Relaxed surfaces of VPt3 (Pm-3m)

Miller indices refer to the conventional cell with roughly a = 3.9 Å. A slab's termination, or an adsorbate's site, needn't be the most stable one. Unless it was free, the lattice is the bulk crystal's, which may come from another functional.

A (100) slab (18 Pt and 6 V atoms, net moment 7.3 μB), relaxed in r2SCAN:
24
Lattice="5.5137 0 0 0 5.5137 0 0 0 26.2563" pbc="T T F"
Pt 4.135 1.378 7.623
Pt 4.135 4.135 7.623
Pt 2.391 0 9.116
Pt 0.366 2.757 9.116
V 5.486 0 9.23
V 2.785 2.757 9.23
Pt 4.135 1.378 11.091
Pt 4.135 4.135 11.091
Pt 1.378 1.378 11.229
Pt 1.378 4.135 11.229
V 0 0 13.128
Pt 2.757 0 13.128
Pt 0 2.757 13.128
V 2.757 2.757 13.128
Pt 4.135 1.378 15.028
Pt 4.135 4.135 15.028
Pt 1.378 1.378 15.166
Pt 1.378 4.135 15.166
V 0.028 0 17.026
V 2.729 2.757 17.026
Pt 3.123 0 17.14
Pt 5.148 2.757 17.14
Pt 1.378 1.378 18.633
Pt 1.378 4.135 18.633

A (221) slab (24 Pt and 8 V atoms, net moment 11.6 μB), relaxed in r2SCAN with the first 12 atoms held:
32
Lattice="5.5137 0 0 2.7569 8.2706 0 0 0 24.3069" pbc="T T F"
Pt 1.378 4.135 10.529
Pt 4.135 4.135 10.529
Pt 2.757 1.838 11.179
V 5.514 1.838 11.179
Pt 4.135 7.811 11.829
Pt 6.892 7.811 11.829
Pt 2.757 5.514 12.478
V 5.514 5.514 12.478
Pt 1.378 3.216 13.128
Pt 4.135 3.216 13.128
V 2.757 0.919 13.778
Pt 5.514 0.919 13.778
V 5.514 7.256 7.444
Pt 2.757 7.257 7.453
Pt 4.113 5.03 7.935
Pt 6.914 5.03 7.935
Pt 5.514 2.747 8.615
V 2.757 2.774 8.622
Pt 1.405 0.535 9.126
Pt 4.109 0.535 9.126
V 2.757 6.371 9.781
Pt 5.514 6.441 9.931
Pt 4.147 6.847 14.368
Pt 6.88 6.847 14.368
Pt 5.514 4.537 15.1
V 2.757 4.592 15.265
Pt 1.418 2.252 15.712
Pt 4.095 2.252 15.712
Pt 2.757 0.054 16.306
V 2.757 8.226 16.318
Pt 4.095 6.059 16.934
Pt 6.932 6.059 16.934

A (211) slab (21 Pt and 7 V atoms, net moment 10.7 μB), relaxed in r2SCAN with the first 12 atoms held:
28
Lattice="5.5137 0 0 0 6.7529 0 0 0 24.9059" pbc="T T F"
Pt 0 0 10.463
V 2.757 0 10.463
Pt 1.378 2.251 11.259
Pt 4.135 2.251 11.259
V 0 4.502 12.055
Pt 2.757 4.502 12.055
Pt 1.378 0 12.851
Pt 4.135 0 12.851
Pt 0 2.251 13.647
V 2.757 2.251 13.647
Pt 1.378 4.502 14.443
Pt 4.135 4.502 14.443
Pt 0 4.53 7.401
V 2.757 4.542 7.429
Pt 1.428 0.071 8.144
Pt 4.086 0.071 8.144
V 0 2.315 8.689
Pt 2.757 2.304 8.731
Pt 1.375 4.484 9.71
Pt 4.139 4.484 9.71
Pt 2.757 0.082 15.183
V 0 6.704 15.346
Pt 1.404 2.276 16.072
Pt 4.11 2.276 16.072
V 2.757 4.542 16.76
Pt 0 4.459 16.865
Pt 1.358 6.641 17.488
Pt 4.156 6.641 17.488
